Relaxed structures from a DFT study of a Si dangling bond (backed by two Si and one O) near the interface of Al2O3 on Si(001)

They can include metastable forms and reference structures, such as a clean host or a free molecule. Learned potentials proposed many of the starting structures, and made any amorphous part.

A periodic cell (Al108H7O186Si208, charge -1), relaxed in HSE06:
509
Lattice="10.8885 10.8885 0 -10.8885 10.8885 0 0.0498 0.3116 31.9149" pbc="T T T"
O 1.411 4.223 0.097
O -6.878 7.094 0.132
O 4.01 7.093 0.131
O 1.414 15.109 0.098
Si -2.525 2.591 0.543
Si 0.21 5.29 0.542
Si -5.801 5.923 0.532
Si 5.086 5.923 0.538
Si -4.894 10.422 0.507
Si 5.998 10.427 0.502
Si -2.528 13.472 0.549
Si 0.213 16.174 0.55
Si -0.203 0.469 0.678
Si 2.534 3.178 0.727
Si -7.871 8.248 0.741
Si 3.014 8.249 0.73
Si -3.164 8.768 0.667
Si 7.724 8.768 0.665
Si -0.203 11.353 0.676
Si 2.535 14.063 0.727
Si -4.107 6.976 1.85
Si 1.361 6.956 1.819
Si -4.024 12.225 1.842
Si 6.867 12.229 1.836
Si 1.363 17.842 1.823
Si -1.349 4.172 1.891
Si 6.782 6.978 1.85
Si -1.402 9.714 1.889
Si 9.487 9.716 1.887
Si -1.35 15.056 1.894
Si 1.408 1.549 1.992
Si 4.091 4.339 1.986
Si -6.59 9.67 2.012
Si 4.296 9.673 2.001
Si 1.408 12.435 1.99
Si 4.094 15.227 1.982
Si -2.706 5.597 3.178
Si 0.022 8.321 3.182
Si -8.057 11.039 3.25
Si 2.832 11.038 3.247
Si -5.381 13.726 3.157
Si 5.509 13.726 3.153
Si -2.706 16.485 3.179
Si 0.021 19.21 3.183
Si -0.014 2.864 3.34
Si 2.694 5.658 3.319
Si -0.014 13.748 3.341
Si 2.698 16.544 3.32
Si -5.359 8.267 3.388
Si 5.526 8.271 3.383
Si -2.69 11.031 3.358
Si 8.198 11.034 3.355
Si -4.045 4.215 4.551
Si -1.343 6.963 4.567
Si -9.479 9.671 4.563
Si 1.41 9.671 4.562
Si -6.741 12.428 4.605
Si 4.148 12.427 4.601
Si -4.046 15.104 4.553
Si -1.344 17.851 4.567
Si -1.337 1.505 4.698
Si 1.37 4.25 4.653
Si -6.794 6.956 4.684
Si 4.092 6.958 4.682
Si -4.014 9.643 4.713
Si 6.872 9.646 4.708
Si -1.337 12.391 4.7
Si 1.371 15.135 4.652
Si 0.064 0.127 5.973
Si -2.709 2.895 5.993
Si 2.763 2.876 5.974
Si -5.404 5.558 5.958
Si 0.011 5.619 5.981
Si 5.482 5.561 5.958
Si -8.149 8.336 5.994
Si -2.648 8.286 6.023
Si 2.739 8.337 5.994
Si 8.236 8.287 6.02
Si -5.406 11.049 5.996
Si 0.066 11.013 5.974
Si 5.481 11.05 5.994
Si -2.708 13.783 5.993
Si 2.764 13.762 5.972
Si 0.012 16.506 5.979
Si 1.408 1.499 7.336
Si -1.337 4.249 7.346
Si 4.126 4.226 7.332
Si -4.045 6.92 7.339
Si 6.841 6.922 7.338
Si 1.39 6.966 7.349
Si -6.78 9.685 7.349
Si -1.283 9.667 7.35
Si 4.108 9.687 7.348
Si 9.601 9.668 7.346
Si 1.41 12.385 7.336
Si -1.335 15.136 7.346
Si 4.128 15.111 7.33
Si 1.39 17.854 7.348
Si -4.047 12.408 7.362
Si 6.84 12.408 7.36
Si 0.029 2.863 8.689
Si -2.683 5.592 8.724
Si 2.772 5.592 8.688
Si -5.405 8.305 8.688
Si 0.053 8.325 8.725
Si 5.48 8.307 8.69
Si -8.137 11.03 8.716
Si -2.654 11.035 8.696
Si 2.752 11.028 8.718
Si 8.231 11.035 8.694
Si 0.032 13.75 8.689
Si -5.416 13.772 8.707
Si 5.471 13.769 8.708
Si -2.684 16.48 8.72
Si 2.776 16.478 8.684
Si 0.05 19.214 8.719
Si 1.399 4.229 10.032
Si -4.019 9.662 10.038
Si 6.867 9.664 10.04
Si -6.771 12.399 10.043
Si 4.12 12.393 10.046
Si 1.406 15.114 10.028
Si -1.319 1.505 10.087
Si -4.043 4.224 10.07
Si -6.751 6.936 10.065
Si 4.134 6.94 10.069
Si -1.323 6.981 10.061
Si -9.493 9.674 10.096
Si 1.398 9.674 10.103
Si -1.315 12.393 10.09
Si -4.041 15.115 10.07
Si -1.324 17.869 10.056
Si 2.74 2.849 11.391
Si -2.712 2.855 11.444
Si -5.354 5.605 11.445
Si 0.047 5.612 11.377
Si -8.121 8.29 11.419
Si -2.675 8.321 11.448
Si 2.766 8.291 11.431
Si 8.208 8.318 11.444
Si -5.363 11.062 11.362
Si 5.52 11.055 11.373
Si -2.705 13.749 11.443
Si 2.742 13.732 11.392
Si -5.355 16.497 11.442
Si 0.051 16.498 11.364
Si 0.028 0.138 11.476
Si 0.031 11.026 11.483
Si -1.348 4.287 12.708
Si -6.701 9.683 12.668
Si 4.192 9.672 12.689
Si -6.732 15.068 12.692
Si 4.161 15.058 12.695
Si -1.335 15.181 12.705
Si 1.401 1.515 12.813
Si 1.384 6.931 12.792
Si 9.523 9.678 12.85
Si -4.056 12.37 12.829
Si 1.406 12.402 12.819
Si 6.83 12.367 12.837
Si 1.389 17.815 12.776
Si -3.983 6.957 12.854
Si -1.365 9.682 12.861
Si -3.985 17.845 12.855
Si 2.83 5.521 14.02
Si 2.823 16.398 14.012
Si -0.051 2.937 14.063
Si -5.36 8.416 14.099
Si 5.527 8.393 14.125
Si -8.027 10.988 14.057
Si 2.86 10.982 14.067
Si -0.046 13.827 14.064
Si -2.608 5.565 14.232
Si -0.009 8.272 14.176
Si 5.445 13.743 14.172
Si -5.436 13.755 14.152
Si -2.607 16.456 14.22
Si 0.001 19.161 14.156
Si -2.734 11.046 14.278
Si 8.152 11.03 14.276
Si 4.168 6.939 15.301
Si -6.733 6.961 15.256
Si 1.444 4.183 15.359
Si -9.44 9.664 15.358
Si 1.443 9.667 15.371
Si 1.452 15.061 15.371
Si -1.394 1.648 15.522
Si -6.784 12.364 15.541
Si -1.399 12.562 15.531
Si -4.074 15.109 15.502
Si 6.834 15.076 15.527
Si 4.107 12.344 15.566
Si -1.285 6.93 15.694
Si -4.118 9.683 15.702
Si 6.78 9.671 15.715
Si -1.269 17.825 15.67
Si -10.421 11.485 16.402
Si 0.451 11.488 16.407
Si -5.19 5.899 16.641
Si 2.681 8.132 16.631
Si -8.728 13.166 16.558
Si 2.163 13.151 16.578
Si 2.677 19.011 16.613
Si 5.628 5.812 16.73
Si 0.532 5.791 16.771
Si 0.526 16.678 16.763
Si -2.915 8.106 17.024
Si -2.979 13.644 17.035
Si 7.943 13.603 17.044
Si -2.849 19.021 17.03
O 1.565 7.019 17.15
Si -5.294 11.315 17.076
Si 5.608 11.296 17.105
O 1.574 17.895 17.144
O -4.041 6.916 17.273
O -3.95 17.792 17.336
O -3.923 12.259 17.478
O 6.968 12.259 17.513
O -7.297 8.702 17.793
O 3.575 8.726 17.82
H -10.728 11.191 17.83
H 0.129 11.189 17.827
H 4.919 16.234 17.763
O 2.193 2.346 18.219
O 0.485 5.022 18.217
O 2.21 13.225 18.239
O 0.436 15.922 18.212
O -2.382 8.766 18.391
O 8.562 8.787 18.402
O -2.618 3.363 18.455
O -2.735 14.252 18.48
O 5.218 11.214 18.734
O -5.696 11.267 18.699
Al -4.607 16.98 19.043
Al 1.101 14.511 19.248
Al 1.146 3.615 19.271
O -9.377 10.025 19.292
O 1.445 10.038 19.275
Al -9.252 11.733 19.298
Al 1.637 11.733 19.322
Al 7.018 11.741 19.436
Al -3.846 11.815 19.386
Al 3.779 8.211 19.461
Al -7.171 8.281 19.46
O 2.588 4.676 19.591
O 5.443 7.534 19.557
O -5.471 7.613 19.622
O -2.095 11.517 19.594
O 8.78 11.502 19.63
O 2.532 15.565 19.565
O 0.381 2.045 19.715
Al 1.196 6.043 19.744
O 0.364 12.947 19.686
O -2.991 16.572 19.713
O -2.972 5.627 19.845
O -5.299 15.553 19.815
O 5.433 15.582 19.821
Al 1.158 16.935 19.757
Al -2.246 9.665 19.924
Al -4.633 6.158 20.047
O 2.25 7.477 19.986
Al 8.643 9.648 19.969
O 2.239 18.364 20.003
Al -3.267 3.778 20.128
O -0.192 7.186 20.076
O -0.213 18.083 20.086
Al -3.461 14.77 20.16
Al 0.857 8.771 20.345
O 6.893 10.131 20.345
O -3.99 10.199 20.299
O -4.343 13.154 20.346
O 6.587 13.173 20.308
Al 4.508 10.976 20.447
Al -6.404 11.12 20.399
Al 0.847 19.665 20.359
O 2.959 11.858 20.509
O -7.949 11.962 20.483
Al -1.043 1.605 20.641
Al 4.033 4.483 20.552
O 0.363 4.663 20.586
Al -1.073 12.55 20.613
Al 3.919 15.298 20.568
O 0.347 15.539 20.594
Al -1.841 17.545 20.627
Al -1.782 6.667 20.674
O 4.338 9.288 20.742
O -6.595 9.427 20.677
O -0.734 9.599 20.807
O -0.7 20.542 20.816
Al 6.114 8.468 21.029
Al -4.863 8.741 20.954
O -1.814 3.147 21.128
O -2.838 8.126 21.072
O -1.869 14.071 21.129
O -2.777 19.036 21.098
O 4.162 13.901 21.606
O -6.712 13.964 21.61
O -4.775 6.592 21.795
O 6.136 6.748 21.872
O 5.239 11.603 21.947
O 3.461 5.523 21.985
O -5.7 11.63 21.96
O -0.284 11.822 22.008
Al -7.99 12.796 22.047
O 6.944 14.943 22.041
O 3.407 16.356 22.002
O -0.299 0.947 22.095
Al -0.443 4.506 22.121
O 1.376 9.198 22.105
Al 2.891 12.724 22.06
Al -5.038 13.388 22.089
Al 5.872 13.373 22.05
O -3.993 14.956 22.061
Al -0.522 15.359 22.092
O -1.85 16.602 22.149
O 1.384 20.079 22.109
O -1.793 5.726 22.199
O 1.601 3.117 22.374
O 1.6 13.925 22.395
Al -0.238 10.041 22.498
Al -0.228 20.919 22.538
O -4.69 9.146 22.724
Al 4.651 17.336 22.745
Al 4.686 6.508 22.755
O 6.293 9.142 22.787
Al -2.536 3.131 22.932
Al 2.217 4.671 22.937
Al -2.685 8.451 22.878
Al 8.226 8.453 22.915
Al -4.24 10.94 22.925
Al 6.711 10.921 22.912
O -3.534 12.569 22.926
O 7.388 12.563 22.896
Al -2.575 14.03 22.943
O 0.755 5.635 23.03
Al 2.151 15.499 22.953
Al -3.689 16.525 23.039
O 0.695 16.465 23.038
Al -3.669 5.577 23.085
O -6.906 7.949 23.249
O -0.899 8.314 23.179
O -0.871 19.18 23.184
O 3.993 7.994 23.291
O -2.565 10.219 23.255
O 8.425 10.234 23.281
O 2.204 11.699 23.311
O -8.701 11.787 23.288
Al 0.507 1.916 23.425
O -0.782 3.233 23.387
Al 2.444 8.803 23.409
O -0.81 14.065 23.379
Al 2.418 19.62 23.405
Al 0.452 12.708 23.452
Al 0.039 7.013 23.931
O -3.236 7.153 23.944
Al 0.023 17.862 23.939
O -5.629 13.609 23.978
O 5.294 13.623 23.956
O -5.402 16.469 23.998
O 5.491 16.453 23.985
O -3.164 18.03 23.994
O -0.149 10.827 24.218
O -2.904 4.361 24.282
Al -5.924 9.168 24.265
Al 5.023 9.174 24.284
O -2.915 15.269 24.268
O -0.024 21.603 24.289
O 2.986 4.173 24.437
O 2.979 15.059 24.439
O -5.185 10.817 24.504
O 5.754 10.832 24.505
O 1.475 7.864 24.563
O 1.481 18.68 24.575
O -7.726 9.727 24.717
Al -6.132 15.104 24.698
Al 4.746 15.092 24.691
O 3.208 9.739 24.783
Al -1.754 10.481 24.822
Al 9.22 10.454 24.866
Al -8.848 11.296 25.029
Al 2.154 11.332 25.075
Al -5.865 12.293 25.087
Al 5.095 12.314 25.077
O 1.015 2.085 25.232
O 1.065 12.947 25.246
O -0.599 6.157 25.339
O -0.613 17.035 25.358
Al -1.992 5.076 25.568
Al -3.487 7.687 25.63
O -5.179 8.291 25.637
Al -2.018 15.966 25.569
Al 7.429 7.68 25.657
O 5.744 8.297 25.664
O -2.326 9.043 25.69
O 8.591 9.038 25.73
O -7.503 12.423 25.651
O 3.462 12.467 25.664
Al 2.332 3.123 25.812
Al 2.343 14.029 25.828
Al 2.042 8.471 26.17
O -2.353 11.477 26.183
O 8.599 11.483 26.196
Al 2.011 19.329 26.185
O -3.14 6.11 26.425
O 1.436 10.248 26.436
O -9.445 10.214 26.469
O -6.367 15.233 26.479
O 4.513 15.229 26.472
O -3.145 16.991 26.461
O 1.865 4.876 26.627
O -5.047 12.876 26.563
O 5.894 12.896 26.558
O 1.858 15.761 26.631
O -1.006 4.234 26.798
O 3.493 7.438 26.752
O -1.023 15.114 26.799
O 3.48 18.322 26.753
Al 0.295 5.768 26.907
Al 0.276 16.636 26.917
Al 3.433 5.707 27.049
Al 3.426 16.591 27.053
O 0.826 7.54 27.163
Al -3.552 12.252 27.169
Al 7.38 12.251 27.164
O 0.81 18.406 27.183
Al -2.656 9.765 27.342
Al -5.687 8.116 27.413
Al 5.212 8.116 27.424
Al 8.249 9.753 27.375
O -3.634 8.295 27.66
O 7.268 8.294 27.701
Al 0.415 10.871 27.743
O -8.107 13.752 27.692
Al -6.146 13.763 27.685
O 2.78 13.752 27.698
Al 4.754 13.752 27.672
Al -10.461 10.856 27.771
O -0.947 9.736 27.941
Al -1.202 2.987 27.977
Al -1.226 13.874 27.981
O -0.937 20.617 27.985
Al -3.256 6.598 28.149
O -5.217 6.542 28.25
O -3.831 10.888 28.223
O 7.071 10.893 28.217
O -2.935 13.536 28.158
O 7.98 13.537 28.159
Al -3.257 17.484 28.179
O -0.249 1.533 28.324
O 5.673 6.547 28.27
O -0.268 12.423 28.319
O -6.186 9.421 28.389
O 4.706 9.426 28.391
O -1.441 6.908 28.524
Al -0.231 8.149 28.456
Al -0.226 19.023 28.489
O -1.442 17.789 28.557
Al 1.915 4.213 28.733
O 0.512 5.254 28.674
Al 1.914 15.094 28.744
O 0.504 16.121 28.682
O 3.342 5.274 28.822
O -6.439 12.25 28.802
O 4.452 12.246 28.786
O 3.342 16.158 28.824
O 1.804 10.963 28.939
Al -8.166 12.448 28.942
Al 2.723 12.443 28.94
O 5.63 14.668 28.947
O -9.074 10.962 28.958
O -5.268 14.671 28.96
Al -5.425 10.751 29.13
Al 5.475 10.756 29.124
O -2.911 5.236 29.276
O -2.917 16.117 29.298
Al 5.014 5.402 29.415
Al 5.02 16.287 29.405
Al -3.584 14.526 29.528
Al 7.317 14.531 29.515
Al -1.062 5.426 29.608
Al -1.069 16.301 29.623
O -0.982 3.522 29.666
O -0.999 14.399 29.673
O 1.661 2.743 29.833
O 1.655 13.62 29.835
O 0.559 8.619 29.863
O 0.587 19.496 29.883
Al -0.004 2.106 30.154
Al -0.013 12.987 30.151
Al -9.477 9.964 30.392
Al 1.401 9.964 30.375
O 5.716 10.909 30.847
O -5.18 10.898 30.853
O -10.479 11.359 31.037
O 0.406 11.356 31.033
O -5.383 16.457 31.041
O 5.508 16.463 31.031
O 7.542 14.069 31.148
O -0.603 6.005 31.175
H -2.691 8.699 31.202
H 8.199 8.698 31.201
O -3.356 14.055 31.157
O -0.602 16.887 31.184
O -8.294 9.625 31.549
O 2.588 9.614 31.526
H -7.522 13.735 31.554
H 3.368 13.731 31.553
O -1.101 2.013 31.889
O -1.104 12.895 31.892
